Relaxed structures from a DFT study of these cases:
- a (110) superlattice of rutile TiO2 and SnO2; 1 and 1 cation planes in turn, stress-free
- rutile SnO2; stress-free

They can include metastable forms, forms that only their symmetry keeps from distorting, and reference structures, such as a clean host or a free molecule. Many lattices were held, and may come from another functional. Learned potentials proposed many of the starting structures, and made any amorphous part.

A crystal, started in the rutile structure (SnTiO4), loosely relaxed in PBEsol with the lattice free:
{"group": "Pmc2_1", "cell": {"a": 6.621, "b": 6.658, "c": 6.189}, "sites": [["O", "2a", 0, 0.3041, 0.2461], ["O", "2a", 0, 0.3043, 0.7449], ["O", "2b", 0.5, 0.1951, 0.2481], ["O", "2b", 0.5, 0.1984, 0.7419], ["O", "4c", 0.2047, 0.0009, 0.9978], ["O", "4c", 0.3133, 0.4989, 0.9934], ["Sn", "2a", 0, 0.0002, 0.748], ["Sn", "2a", 0, 0.4992, 0.9955], ["Ti", "2b", 0.5, 0.0057, 0.5343], ["Ti", "2b", 0.5, 0.4945, 0.268]]}

A crystal, started in the rutile structure (SnTiO4), relaxed in PBEsol with the lattice free:
{"group": "Pm", "cell": {"a": 3.08, "b": 6.603, "c": 6.73, "beta": 90.41}, "sites": [["O", "1a", 0.5062, 0, 0.3014], ["O", "1a", 0.5098, 0, 0.6949], ["O", "1b", 0.5003, 0.5, 0.183], ["O", "1b", 0.5208, 0.5, 0.8032], ["O", "2c", 0.006, 0.2048, 0.9983], ["O", "2c", 0.01, 0.3148, 0.5013], ["Sn", "1a", 0.0081, 0, 0.4979], ["Sn", "1a", 0.5057, 0, 0.9978], ["Ti", "1b", 0.5127, 0.5, 0.5322], ["Ti", "1b", 0.9722, 0.5, 0.0199]]}

A crystal, started in the rutile structure (SnTiO4), relaxed in r2SCAN+rVV10 with the lattice free:
{"group": "Pm", "cell": {"a": 3.08, "b": 6.586, "c": 6.684, "beta": 90.29}, "sites": [["O", "1a", 0.5065, 0, 0.3013], ["O", "1a", 0.509, 0, 0.6949], ["O", "1b", 0.5024, 0.5, 0.1861], ["O", "1b", 0.5164, 0.5, 0.8037], ["O", "2c", 0.0063, 0.2043, 0.9984], ["O", "2c", 0.0092, 0.3137, 0.501], ["Sn", "1a", 0.0079, 0, 0.4979], ["Sn", "1a", 0.506, 0, 0.9978], ["Ti", "1b", 0.5108, 0.5, 0.5293], ["Ti", "1b", 0.9779, 0.5, 0.0195]]}

A crystal, started in the rutile structure (SnTiO4), relaxed in LDA with the lattice free:
{"group": "Pm", "cell": {"a": 3.058, "b": 6.549, "c": 6.648, "beta": 90.3}, "sites": [["O", "1a", 0.5065, 0, 0.3008], ["O", "1a", 0.5093, 0, 0.6947], ["O", "1b", 0.5017, 0.5, 0.1863], ["O", "1b", 0.5162, 0.5, 0.8045], ["O", "2c", 0.0067, 0.2051, 0.9981], ["O", "2c", 0.009, 0.3145, 0.5012], ["Sn", "1a", 0.008, 0, 0.4975], ["Sn", "1a", 0.5064, 0, 0.9974], ["Ti", "1b", 0.5091, 0.5, 0.5296], ["Ti", "1b", 0.9794, 0.5, 0.0197]]}
